Relaxed structures: Pnma Ni3B(001) on Pmn21 Cu2CdSiSe4(110)

2 cells of Ni3B(001) on 1 of Cu2CdSiSe4(110), with [010] along [001]; the film is strained by +1.9% and +0.2% in the plane and −1.1% along its normal. The learned potential PET-MAD placed the film on the substrate, for up to three pairs of terminations. DFT then relaxed up to 6 Å on each side of the interface, with the rest of the substrate held and the rest of the film rigid, and the same atoms of each slab alone.

The interface (24 B, 10 Cd, 20 Cu, 72 Ni, 40 Se and 10 Si atoms), relaxed in r2SCAN+rVV10:
176
Lattice="6.5564 0 0 0 10.4746 0 0 0 50.4" pbc="T T F"
Se 2.696 9.761 6.51
Se 5.617 1.955 7.036
Cd 0.272 10.16 7.318
Cu 3.415 1.249 7.568
Se 2.519 6.276 7.631
Si 3.228 8.334 8.213
Se 5.539 8.141 8.319
Cu 0.368 6.187 8.431
Se 2.194 2.754 8.884
Si 6.462 2.562 9.056
Se 5.543 4.615 9.434
Cu 3.094 4.921 9.479
Cu 6.549 9.295 10.18
Se 2.402 9.072 10.252
Cd 3.235 1.104 10.697
Se 5.897 1.081 10.726
Se 2.626 5.514 11.731
Cd 6.533 5.529 11.715
Cu 3.278 7.798 12.114
Se 5.665 8.023 12.135
Cu 0 1.911 12.881
Se 2.387 1.969 13.099
Si 3.226 4.082 13.421
Se 5.519 3.952 13.574
Se 2.24 8.815 14.015
Si 6.504 8.686 14.168
Se 5.665 0.325 14.49
Cu 3.278 0.382 14.708
Se 2.387 4.745 15.453
Cu 0 4.97 15.475
Cd 3.255 7.239 15.874
Se 5.904 7.253 15.857
Se 2.626 1.133 16.898
Cd 6.533 1.147 16.882
Cu 3.278 3.417 17.281
Se 5.665 3.642 17.302
Cu 0 8.004 18.048
Se 2.387 8.062 18.266
Si 3.226 10.175 18.588
Se 5.519 10.046 18.74
Se 2.24 4.434 19.182
Si 6.504 4.304 19.335
Se 5.665 6.418 19.656
Cu 3.278 6.476 19.875
Se 2.387 0.363 20.62
Cu 0 0.588 20.641
Cd 3.255 2.858 21.041
Se 5.904 2.872 21.024
Cd 6.533 7.24 22.049
Se 2.626 7.226 22.065
Cu 3.278 9.51 22.448
Se 5.665 9.735 22.469
Cu 0 3.622 23.214
Se 2.387 3.68 23.433
Si 3.226 5.793 23.755
Se 5.519 5.664 23.907
Se 2.24 0.052 24.349
Si 6.504 10.398 24.502
Se 5.665 2.036 24.823
Cu 3.278 2.094 25.042
Se 2.387 6.456 25.787
Cu 0 6.681 25.808
Cd 3.28 8.908 26.155
Se 5.913 9.005 26.251
Se 2.547 2.93 27.062
Cd 6.414 2.806 27.321
Se 5.639 5.385 27.583
Cu 3.25 5.165 27.743
Cu 6.45 9.912 28.524
Si 3.044 1.296 28.594
Se 2.304 9.62 28.553
Se 5.212 1.365 29.29
Se 2.221 6.434 29.536
Si 6.497 6.159 29.575
Se 1.58 2.113 30.121
Se 5.627 8.205 30.182
Cd 2.757 4.225 30.996
Se 5.659 4.459 30.966
Cu 0.401 0.216 31.224
Cu 2.602 9.34 31.17
Ni 2.42 6.856 31.927
Ni 4.943 1.58 32
Ni 4.981 6.777 31.979
Ni 2.494 1.543 32.157
Ni 0.4 8.364 32.153
Ni 0.47 3.131 32.332
B 3.771 0.018 32.533
B 3.677 5.479 32.746
B 0.45 6.541 32.957
B 0.418 1.24 33.085
Ni 3.742 8.628 33.238
Ni 3.691 3.481 33.348
Ni 5.728 4.995 33.322
Ni 1.676 10.115 33.337
Ni 5.701 10.194 33.335
Ni 1.712 5.047 33.393
Ni 1.689 7.594 34.137
Ni 5.705 2.343 34.195
Ni 5.743 7.584 34.184
Ni 3.681 0.833 34.324
Ni 1.649 2.344 34.261
B 0.419 3.907 34.547
Ni 3.721 6.079 34.506
B 0.41 9.12 34.563
B 3.707 2.685 35.194
B 3.718 7.952 35.168
Ni 0.431 0.508 35.384
Ni 0.417 5.762 35.399
Ni 2.462 4.219 35.542
Ni 4.958 4.22 35.526
Ni 2.471 9.463 35.511
Ni 4.948 9.473 35.509
Ni 2.473 1.616 36.372
Ni 4.947 1.612 36.355
Ni 0.425 3.154 36.44
Ni 2.452 6.886 36.37
Ni 4.961 6.89 36.39
Ni 0.434 8.398 36.437
B 3.71 0.065 36.717
B 3.712 5.325 36.71
B 0.431 1.304 37.279
B 0.431 6.541 37.279
Ni 3.703 3.462 37.553
Ni 1.664 4.986 37.648
Ni 3.703 8.699 37.553
Ni 1.664 10.223 37.648
Ni 5.756 4.988 37.651
Ni 5.756 10.225 37.651
Ni 1.664 2.368 38.491
Ni 5.755 2.37 38.489
Ni 1.664 7.605 38.491
Ni 5.755 7.608 38.489
Ni 3.702 0.842 38.586
Ni 3.702 6.08 38.586
B 0.432 3.923 38.861
B 0.432 9.16 38.861
B 3.707 2.695 39.422
B 3.707 7.932 39.422
Ni 0.431 0.535 39.7
Ni 0.431 5.773 39.7
Ni 2.468 4.253 39.764
Ni 4.948 4.254 39.763
Ni 2.468 9.491 39.764
Ni 4.948 9.492 39.763
Ni 2.465 1.628 40.626
Ni 4.949 1.629 40.621
Ni 2.465 6.865 40.626
Ni 4.949 6.866 40.621
Ni 0.427 3.129 40.734
Ni 0.427 8.367 40.734
B 3.708 0.09 40.966
B 3.708 5.327 40.966
B 0.432 1.29 41.59
B 0.432 6.527 41.59
Ni 3.709 3.458 41.739
Ni 3.709 8.695 41.739
Ni 1.671 4.963 41.883
Ni 5.745 4.969 41.881
Ni 1.671 10.201 41.883
Ni 5.745 10.206 41.881
Ni 1.686 2.342 42.829
Ni 5.728 2.332 42.831
Ni 1.686 7.579 42.829
Ni 5.728 7.569 42.831
Ni 3.705 0.879 42.861
Ni 3.705 6.116 42.861
B 0.426 3.858 43.211
B 0.426 9.096 43.211
B 3.707 2.724 43.565
B 3.707 7.961 43.565
Ni 0.432 0.467 43.77
Ni 0.432 5.704 43.77
Ni 2.508 4.27 43.926
Ni 4.913 4.268 43.923
Ni 2.508 9.508 43.926
Ni 4.913 9.505 43.923

The strained slab of Pnma Ni3B(001) alone (24 B and 72 Ni atoms), relaxed in r2SCAN+rVV10:
96
Lattice="6.5564 0 0 0 10.4746 0 0 0 25.6" pbc="T T F"
Ni 2.517 1.645 6.934
Ni 4.912 1.646 6.934
Ni 2.516 6.885 6.933
Ni 4.91 6.881 6.935
Ni 0.437 3.095 7.102
Ni 0.433 8.333 7.101
B 3.714 0.093 7.303
B 3.71 5.33 7.302
B 0.436 1.233 7.631
B 0.433 6.471 7.633
Ni 3.712 3.485 8.021
Ni 1.697 4.97 8.043
Ni 5.729 4.965 8.044
Ni 3.714 8.723 8.02
Ni 1.698 10.204 8.043
Ni 5.729 10.206 8.045
Ni 1.679 2.34 8.989
Ni 5.748 2.343 8.989
Ni 1.679 7.58 8.988
Ni 5.748 7.579 8.99
Ni 3.714 0.827 9.126
Ni 3.714 6.064 9.125
B 0.437 3.899 9.26
B 0.435 9.137 9.261
B 3.714 2.697 9.91
B 3.714 7.934 9.909
Ni 0.435 0.499 10.134
Ni 0.435 5.737 10.133
Ni 2.473 4.234 10.249
Ni 2.474 9.472 10.249
Ni 4.954 4.234 10.252
Ni 4.954 9.471 10.252
Ni 2.474 1.621 11.109
Ni 4.954 1.622 11.11
Ni 2.473 6.859 11.108
Ni 4.953 6.859 11.111
Ni 0.436 3.16 11.168
Ni 0.436 8.397 11.168
B 3.714 0.069 11.448
B 3.713 5.306 11.448
B 0.437 1.3 12.012
B 0.437 6.537 12.012
Ni 3.709 3.457 12.287
Ni 3.709 8.694 12.287
Ni 1.67 4.981 12.382
Ni 5.762 4.983 12.384
Ni 1.67 10.218 12.382
Ni 5.762 10.221 12.384
Ni 1.67 2.363 13.224
Ni 5.761 2.366 13.222
Ni 1.67 7.6 13.224
Ni 5.761 7.603 13.222
Ni 3.708 0.838 13.319
Ni 3.708 6.075 13.319
B 0.438 3.918 13.594
B 0.438 9.156 13.594
B 3.713 2.691 14.155
B 3.713 7.928 14.155
Ni 0.437 0.531 14.433
Ni 0.437 5.768 14.433
Ni 2.474 4.249 14.497
Ni 4.954 4.25 14.496
Ni 2.474 9.486 14.497
Ni 4.954 9.487 14.496
Ni 2.471 1.623 15.359
Ni 4.955 1.624 15.354
Ni 2.471 6.861 15.359
Ni 4.955 6.862 15.354
Ni 0.433 3.125 15.467
Ni 0.433 8.362 15.467
B 3.715 0.085 15.7
B 3.715 5.322 15.7
B 0.438 1.286 16.324
B 0.438 6.523 16.324
Ni 3.715 3.453 16.472
Ni 3.715 8.691 16.472
Ni 1.677 4.959 16.616
Ni 5.751 4.964 16.614
Ni 1.677 10.196 16.616
Ni 5.751 10.201 16.614
Ni 3.711 0.875 17.594
Ni 1.692 2.337 17.562
Ni 5.734 2.328 17.564
Ni 3.711 6.112 17.594
Ni 1.692 7.575 17.562
Ni 5.734 7.565 17.564
B 0.432 3.854 17.944
B 0.432 9.091 17.944
B 3.713 2.719 18.299
B 3.713 7.957 18.299
Ni 0.438 0.462 18.503
Ni 0.438 5.699 18.503
Ni 2.514 4.266 18.659
Ni 4.919 4.263 18.657
Ni 2.514 9.503 18.659
Ni 4.919 9.501 18.657

The interface (24 B, 10 Cd, 20 Cu, 72 Ni, 40 Se and 10 Si atoms), relaxed in r2SCAN+rVV10:
176
Lattice="6.5564 0 0 0 10.4746 0 0 0 50.4" pbc="T T F"
Se 2.696 9.761 6.603
Se 5.617 1.955 7.129
Cd 0.272 10.16 7.411
Cu 3.415 1.249 7.661
Se 2.519 6.276 7.724
Si 3.228 8.334 8.306
Se 5.539 8.141 8.412
Cu 0.368 6.187 8.524
Se 2.194 2.754 8.976
Si 6.462 2.562 9.149
Se 5.543 4.615 9.527
Cu 3.094 4.921 9.572
Se 2.402 9.072 10.345
Cu 6.549 9.295 10.272
Cd 3.235 1.104 10.79
Se 5.897 1.081 10.819
Se 2.626 5.514 11.824
Cd 6.533 5.529 11.808
Cu 3.278 7.798 12.207
Se 5.665 8.023 12.228
Cu 0 1.911 12.973
Se 2.387 1.969 13.192
Si 3.226 4.082 13.514
Se 5.519 3.952 13.666
Se 2.24 8.815 14.108
Si 6.504 8.686 14.26
Se 5.665 0.325 14.582
Cu 3.278 0.382 14.801
Se 2.387 4.745 15.546
Cu 0 4.97 15.567
Se 5.904 7.253 15.95
Cd 3.255 7.239 15.967
Se 2.626 1.133 16.991
Cd 6.533 1.147 16.974
Cu 3.278 3.417 17.374
Se 5.665 3.642 17.395
Cu 0 8.004 18.14
Se 2.387 8.062 18.359
Si 3.226 10.175 18.681
Se 5.519 10.046 18.833
Se 2.24 4.434 19.275
Si 6.504 4.304 19.427
Se 5.665 6.418 19.749
Cu 3.278 6.476 19.968
Se 2.387 0.363 20.713
Cu 0 0.588 20.734
Cd 3.255 2.858 21.134
Se 5.904 2.872 21.117
Cd 6.533 7.24 22.141
Se 2.626 7.226 22.158
Cu 3.278 9.51 22.541
Se 5.665 9.735 22.562
Cu 0 3.622 23.307
Se 2.387 3.68 23.526
Si 3.226 5.793 23.848
Se 5.519 5.664 24
Se 2.24 0.052 24.442
Si 6.504 10.398 24.594
Se 5.665 2.036 24.916
Cu 3.278 2.094 25.134
Se 2.387 6.456 25.88
Cu 0 6.681 25.901
Cd 3.248 8.934 26.302
Se 5.891 8.94 26.276
Se 2.651 3.115 27.147
Cd 0.001 3.083 27.23
Se 5.674 5.496 27.812
Cu 3.298 5.361 27.936
Cu 6.425 9.561 28.585
Se 2.264 9.966 28.616
Si 3.22 1.559 28.708
Se 5.459 1.237 28.855
Se 2.089 6.797 29.459
Si 0.005 6.03 30.014
Se 5.218 8.081 30.121
Se 2.41 2.739 30.485
Se 5.909 3.749 30.787
Cd 3.601 5.265 30.943
Cu 2.841 10.115 30.954
Cu 5.494 10.398 30.966
B 0.833 0.18 32.144
Ni 6.127 6.946 32.127
Ni 2.072 7.063 32.127
Ni 4.124 3.021 32.242
Ni 4.142 8.42 32.239
Ni 6.255 1.773 32.283
Ni 2.131 1.557 32.362
B 0.9 5.569 32.386
Ni 6.19 4.255 33.019
Ni 2.132 4.297 33.124
Ni 2.086 9.506 33.09
Ni 6.189 9.494 33.07
Ni 4.183 0.564 33.165
Ni 4.148 5.911 33.355
B 0.859 7.972 33.485
B 0.932 2.721 33.57
B 4.145 3.998 34.013
B 4.143 9.225 34.026
Ni 0.846 0.861 34.322
Ni 0.859 6.146 34.298
Ni 2.928 2.416 34.435
Ni 5.37 2.421 34.424
Ni 2.905 7.667 34.393
Ni 5.403 7.673 34.416
Ni 5.401 5.012 35.245
Ni 2.918 10.29 35.235
Ni 2.918 5.03 35.282
Ni 0.867 8.74 35.346
Ni 5.375 10.262 35.251
Ni 0.865 3.501 35.369
B 4.164 1.349 35.642
B 4.156 6.584 35.612
B 0.869 0.111 36.194
B 0.872 5.358 36.187
Ni 4.137 8.436 36.449
Ni 4.152 3.205 36.464
Ni 2.095 6.918 36.541
Ni 2.097 1.669 36.554
Ni 6.189 1.66 36.553
Ni 6.185 6.899 36.554
Ni 2.099 4.288 37.391
Ni 6.19 4.285 37.388
Ni 2.099 9.525 37.391
Ni 6.19 9.523 37.388
Ni 4.137 0.576 37.485
Ni 4.137 5.813 37.485
B 0.866 2.733 37.76
B 0.866 7.97 37.76
B 4.145 3.963 38.317
B 4.145 9.2 38.317
Ni 0.873 0.883 38.593
Ni 0.873 6.12 38.593
Ni 2.912 2.406 38.688
Ni 5.376 2.409 38.69
Ni 2.912 7.643 38.688
Ni 5.376 7.646 38.69
Ni 2.909 5.041 39.528
Ni 5.382 5.043 39.522
Ni 2.909 10.278 39.528
Ni 5.382 10.28 39.522
Ni 0.866 3.507 39.598
Ni 0.866 8.745 39.598
B 4.144 1.352 39.907
B 4.144 6.59 39.907
B 0.866 0.119 40.461
B 0.866 5.356 40.461
Ni 4.143 3.207 40.694
Ni 4.143 8.444 40.694
Ni 2.104 1.686 40.842
Ni 6.183 1.685 40.841
Ni 2.104 6.923 40.842
Ni 6.183 6.922 40.841
Ni 2.106 4.217 41.627
Ni 6.179 4.218 41.624
Ni 2.106 9.455 41.627
Ni 6.179 9.456 41.624
Ni 4.144 0.569 41.747
Ni 4.144 5.807 41.747
B 0.864 2.658 42.127
B 0.864 7.895 42.127
B 4.143 3.915 42.561
B 4.143 9.152 42.561
Ni 0.866 0.787 42.796
Ni 0.866 6.024 42.796
Ni 2.886 2.411 43.092
Ni 5.404 2.412 43.091
Ni 2.886 7.648 43.092
Ni 5.404 7.649 43.091
Ni 0.865 3.712 43.73
Ni 2.904 4.993 43.721
Ni 5.384 4.992 43.72
Ni 0.865 8.949 43.73
Ni 2.904 10.23 43.721
Ni 5.384 10.229 43.72
B 4.144 1.187 43.828
B 4.144 6.424 43.828

The strained slab of Pnma Ni3B(001) alone (24 B and 72 Ni atoms), relaxed in r2SCAN+rVV10:
96
Lattice="6.5564 0 0 0 10.4746 0 0 0 25.6" pbc="T T F"
B 0.874 0.297 7.019
B 0.874 5.534 7.019
Ni 2.128 1.715 7.114
Ni 6.177 1.715 7.114
Ni 4.153 3.022 7.117
Ni 2.128 6.952 7.114
Ni 6.177 6.952 7.114
Ni 4.153 8.259 7.117
Ni 2.128 4.315 7.763
Ni 6.177 4.315 7.763
Ni 2.128 9.553 7.763
Ni 6.177 9.552 7.763
Ni 4.153 0.705 8.043
Ni 4.153 5.943 8.043
B 0.874 2.794 8.239
B 0.874 8.032 8.239
B 4.153 4.072 8.712
B 4.153 9.309 8.712
Ni 0.874 0.91 9.102
Ni 0.874 6.147 9.102
Ni 2.919 2.5 9.211
Ni 5.387 2.5 9.213
Ni 2.919 7.738 9.211
Ni 5.387 7.737 9.213
Ni 2.917 5.039 10.001
Ni 5.388 5.039 10.002
Ni 2.917 10.276 10.001
Ni 5.388 10.276 10.002
Ni 0.875 3.517 10.116
Ni 0.875 8.755 10.116
B 4.153 1.364 10.367
B 4.153 6.602 10.367
B 0.875 0.126 10.942
B 0.875 5.364 10.942
Ni 4.152 3.216 11.244
Ni 4.152 8.453 11.244
Ni 2.106 1.68 11.311
Ni 6.197 1.678 11.316
Ni 2.106 6.917 11.311
Ni 6.197 6.915 11.316
Ni 6.199 4.307 12.149
Ni 6.199 9.545 12.149
Ni 4.146 0.598 12.246
Ni 2.108 4.31 12.152
Ni 4.146 5.835 12.246
Ni 2.108 9.547 12.152
B 0.876 2.755 12.521
B 0.876 7.992 12.521
B 4.154 3.985 13.078
B 4.154 9.222 13.078
Ni 0.882 0.905 13.354
Ni 2.921 2.428 13.449
Ni 0.882 6.143 13.354
Ni 2.921 7.665 13.449
Ni 5.385 2.431 13.451
Ni 5.385 7.668 13.451
Ni 2.918 5.063 14.289
Ni 5.392 5.065 14.283
Ni 2.918 10.301 14.289
Ni 5.392 10.303 14.283
Ni 0.875 3.53 14.359
Ni 0.875 8.767 14.359
B 4.154 1.375 14.668
B 4.154 6.612 14.668
B 0.875 0.141 15.222
B 0.875 5.378 15.222
Ni 4.152 3.229 15.455
Ni 4.152 8.466 15.455
Ni 2.114 1.708 15.603
Ni 6.192 1.707 15.602
Ni 2.114 6.945 15.603
Ni 6.192 6.944 15.602
Ni 2.115 4.239 16.388
Ni 6.189 4.24 16.385
Ni 2.115 9.477 16.388
Ni 6.189 9.478 16.385
Ni 4.153 0.591 16.508
Ni 4.153 5.829 16.508
B 0.874 2.68 16.888
B 0.874 7.917 16.888
B 4.152 3.937 17.322
B 4.152 9.174 17.322
Ni 0.876 0.809 17.557
Ni 0.876 6.046 17.557
Ni 2.895 2.433 17.853
Ni 5.414 2.434 17.852
Ni 2.895 7.67 17.853
Ni 5.414 7.671 17.852
Ni 0.874 3.734 18.491
Ni 2.914 5.015 18.482
Ni 5.393 5.014 18.481
Ni 0.874 8.972 18.491
Ni 2.914 10.252 18.482
Ni 5.393 10.251 18.481
B 4.153 1.209 18.589
B 4.153 6.446 18.589

The interface (24 B, 10 Cd, 20 Cu, 72 Ni, 40 Se and 10 Si atoms), relaxed in r2SCAN+rVV10:
176
Lattice="6.5564 0 0 0 10.4746 0 0 0 51.2" pbc="T T F"
Se 2.696 9.761 6.751
Se 5.617 1.955 7.277
Cd 0.272 10.16 7.558
Cu 3.415 1.249 7.808
Se 2.519 6.276 7.871
Si 3.228 8.334 8.453
Se 5.539 8.141 8.559
Cu 0.368 6.187 8.671
Se 2.194 2.754 9.124
Si 6.462 2.562 9.296
Se 5.543 4.615 9.674
Cu 3.094 4.921 9.719
Cu 6.549 9.295 10.42
Se 2.402 9.072 10.492
Cd 3.235 1.104 10.937
Se 5.897 1.081 10.966
Se 2.626 5.514 11.972
Cd 6.533 5.529 11.955
Cu 3.278 7.798 12.354
Se 5.665 8.023 12.376
Cu 0 1.911 13.121
Se 2.387 1.969 13.339
Si 3.226 4.082 13.661
Se 5.519 3.952 13.814
Se 2.24 8.815 14.255
Si 6.504 8.686 14.408
Se 5.665 0.325 14.73
Cu 3.278 0.382 14.948
Se 2.387 4.745 15.693
Cu 0 4.97 15.715
Cd 3.255 7.239 16.114
Se 5.904 7.253 16.097
Se 2.626 1.133 17.139
Cd 6.533 1.147 17.122
Cu 3.278 3.417 17.521
Se 5.665 3.642 17.543
Cu 0 8.004 18.288
Se 2.387 8.062 18.506
Si 3.226 10.175 18.828
Se 5.519 10.046 18.981
Se 2.24 4.434 19.422
Si 6.504 4.304 19.575
Se 5.665 6.418 19.897
Cu 3.278 6.476 20.115
Se 2.387 0.363 20.86
Cu 0 0.588 20.882
Cd 3.255 2.858 21.281
Se 5.904 2.872 21.264
Se 2.626 7.226 22.305
Cd 6.533 7.24 22.289
Cu 3.278 9.51 22.688
Se 5.665 9.735 22.709
Cu 0 3.622 23.455
Se 2.387 3.68 23.673
Si 3.226 5.793 23.995
Se 5.519 5.664 24.148
Se 2.24 0.052 24.589
Si 6.504 10.398 24.742
Se 5.665 2.036 25.064
Cu 3.278 2.094 25.282
Se 2.387 6.456 26.027
Cu 0 6.681 26.049
Cd 3.223 8.964 26.531
Se 5.904 8.996 26.502
Se 2.546 2.797 27.382
Cd 6.461 2.885 27.485
Cu 3.211 5.018 27.805
Se 5.564 5.371 27.807
Cu 0.012 9.802 28.716
Se 2.402 9.768 29.032
Si 3.144 1.452 29.138
Se 5.436 1.337 29.382
Se 2.153 6.429 29.367
Si 6.521 6.036 29.777
Se 5.94 8.177 30.559
Se 2.102 2.567 30.838
Cu 3.103 9.196 31.334
Se 5.787 4.63 31.507
Cu 5.104 2.236 31.579
Cd 2.863 5.346 31.556
B 4.759 7.985 32.258
Ni 5.033 10.362 32.479
Ni 3.022 2.068 32.907
Ni 0.364 7.614 32.876
B 1.666 8.996 32.912
Ni 0.534 2.218 33.048
Ni 4.899 6.107 33.071
Ni 2.935 7.574 33.095
B 1.896 3.614 33.321
B 5.041 1.525 33.52
Ni 0.455 4.897 33.587
Ni 2.966 10.12 33.728
Ni 0.481 10.208 33.797
Ni 4.94 3.454 34.027
Ni 2.884 5.032 34.036
Ni 4.998 8.549 34.104
B 1.548 6.524 34.246
B 1.768 1.175 34.267
B 5.002 10.457 34.591
B 4.915 5.312 34.919
Ni 1.625 8.379 35.038
Ni 3.756 1.516 35.159
Ni 6.205 1.571 35.2
Ni 1.723 3.027 35.152
Ni 6.241 6.747 35.174
Ni 3.724 6.88 35.272
Ni 6.252 4.23 35.964
Ni 3.732 9.495 35.993
Ni 6.196 9.541 36.015
Ni 1.694 0.535 36.144
Ni 3.759 4.208 36.09
Ni 1.701 5.789 36.153
B 4.993 2.669 36.405
B 5.027 7.944 36.385
B 1.693 9.163 36.92
B 1.701 3.921 36.968
Ni 4.968 0.836 37.248
Ni 4.99 6.071 37.234
Ni 2.93 2.337 37.333
Ni 0.454 2.378 37.341
Ni 0.448 7.634 37.319
Ni 2.917 7.63 37.341
Ni 0.458 4.98 38.166
Ni 2.924 4.977 38.169
Ni 0.458 10.217 38.166
Ni 2.924 10.215 38.169
Ni 4.961 3.452 38.264
Ni 4.961 8.69 38.264
B 1.691 1.295 38.538
B 1.691 6.532 38.538
B 4.969 0.065 39.095
B 4.969 5.303 39.095
Ni 1.697 3.145 39.371
Ni 1.697 8.382 39.371
Ni 3.736 1.622 39.466
Ni 6.201 1.619 39.468
Ni 3.736 6.86 39.466
Ni 6.201 6.856 39.468
Ni 3.734 4.246 40.307
Ni 6.206 4.244 40.302
Ni 3.734 9.483 40.307
Ni 6.206 9.481 40.302
Ni 1.691 0.537 40.395
Ni 1.691 5.774 40.395
B 4.969 2.689 40.65
B 4.969 7.926 40.65
B 1.69 3.929 41.224
B 1.69 9.166 41.224
Ni 4.968 0.849 41.511
Ni 4.968 6.086 41.511
Ni 0.456 2.362 41.61
Ni 2.923 2.362 41.611
Ni 0.456 7.599 41.61
Ni 2.923 7.6 41.611
Ni 0.447 5.019 42.422
Ni 2.931 5.022 42.423
Ni 0.447 10.257 42.422
Ni 2.931 10.26 42.423
Ni 4.968 3.466 42.476
Ni 4.968 8.704 42.476
B 1.688 1.35 42.885
B 1.688 6.587 42.885
B 4.967 0.096 43.402
B 4.967 5.333 43.402
Ni 1.69 3.193 43.61
Ni 1.69 8.43 43.61
Ni 3.726 1.68 43.779
Ni 6.212 1.676 43.78
Ni 3.726 6.917 43.779
Ni 6.212 6.913 43.78
Ni 1.69 0.27 44.479
Ni 3.764 4.154 44.454
Ni 6.172 4.157 44.455
Ni 1.69 5.507 44.479
Ni 3.764 9.392 44.454
Ni 6.172 9.394 44.455

The strained slab of Pnma Ni3B(001) alone (24 B and 72 Ni atoms), relaxed in r2SCAN+rVV10:
96
Lattice="6.5564 0 0 0 10.4746 0 0 0 25.6" pbc="T T F"
B 4.966 7.944 6.802
Ni 4.786 10.074 6.897
B 1.712 3.672 7.344
Ni 4.964 6.087 7.327
B 1.657 9.004 7.337
Ni 2.995 2.225 7.396
Ni 0.38 2.285 7.394
Ni 0.363 7.622 7.361
Ni 3.028 7.686 7.374
B 4.996 1.433 7.792
Ni 0.371 10.232 8.048
Ni 0.446 4.931 8.057
Ni 2.942 4.938 8.07
Ni 2.844 10.216 8.18
Ni 4.963 3.383 8.361
B 1.696 6.473 8.52
B 1.639 1.261 8.552
Ni 4.991 8.481 8.615
B 4.943 10.438 8.946
B 4.966 5.253 9.103
Ni 1.692 3.113 9.388
Ni 1.668 8.334 9.376
Ni 3.756 1.536 9.533
Ni 6.186 1.53 9.533
Ni 3.693 6.726 9.551
Ni 6.248 6.706 9.56
Ni 3.724 4.223 10.326
Ni 6.216 4.222 10.32
Ni 1.69 0.544 10.438
Ni 1.695 5.748 10.442
Ni 3.725 9.51 10.363
Ni 6.217 9.526 10.356
B 4.971 2.677 10.723
B 4.976 7.905 10.703
B 1.687 9.161 11.241
B 1.688 3.909 11.257
Ni 4.966 0.834 11.585
Ni 2.919 2.363 11.645
Ni 4.965 6.054 11.568
Ni 0.453 7.614 11.645
Ni 2.917 7.608 11.64
Ni 0.452 2.368 11.652
Ni 0.456 4.975 12.483
Ni 2.921 4.972 12.486
Ni 0.456 10.212 12.483
Ni 2.921 10.209 12.486
Ni 4.959 3.447 12.58
Ni 4.959 8.684 12.58
B 1.689 1.29 12.855
B 1.689 6.527 12.855
B 4.967 0.06 13.412
B 4.967 5.297 13.412
Ni 1.695 3.139 13.688
Ni 1.695 8.377 13.688
Ni 3.734 1.617 13.783
Ni 6.198 1.614 13.785
Ni 3.734 6.854 13.783
Ni 6.198 6.851 13.785
Ni 3.732 4.24 14.624
Ni 6.203 4.238 14.619
Ni 3.732 9.478 14.624
Ni 6.203 9.475 14.619
Ni 1.688 0.531 14.712
Ni 1.688 5.769 14.712
B 4.967 2.684 14.966
B 4.967 7.921 14.966
B 1.687 3.923 15.54
B 1.687 9.161 15.54
Ni 4.966 0.843 15.828
Ni 4.966 6.08 15.828
Ni 0.454 2.357 15.927
Ni 2.92 2.357 15.928
Ni 0.454 7.594 15.927
Ni 2.92 7.594 15.928
Ni 0.445 5.014 16.739
Ni 2.929 5.017 16.74
Ni 0.445 10.251 16.739
Ni 2.929 10.254 16.74
Ni 4.966 3.461 16.793
Ni 4.966 8.698 16.793
B 1.686 1.345 17.202
B 1.686 6.582 17.202
B 4.964 0.09 17.718
B 4.964 5.328 17.718
Ni 1.688 3.187 17.926
Ni 1.688 8.425 17.926
Ni 3.723 1.674 18.096
Ni 6.209 1.67 18.097
Ni 3.723 6.912 18.096
Ni 6.209 6.908 18.097
Ni 1.688 0.264 18.796
Ni 3.761 4.149 18.771
Ni 6.17 4.152 18.772
Ni 1.688 5.502 18.796
Ni 3.761 9.386 18.771
Ni 6.17 9.389 18.772
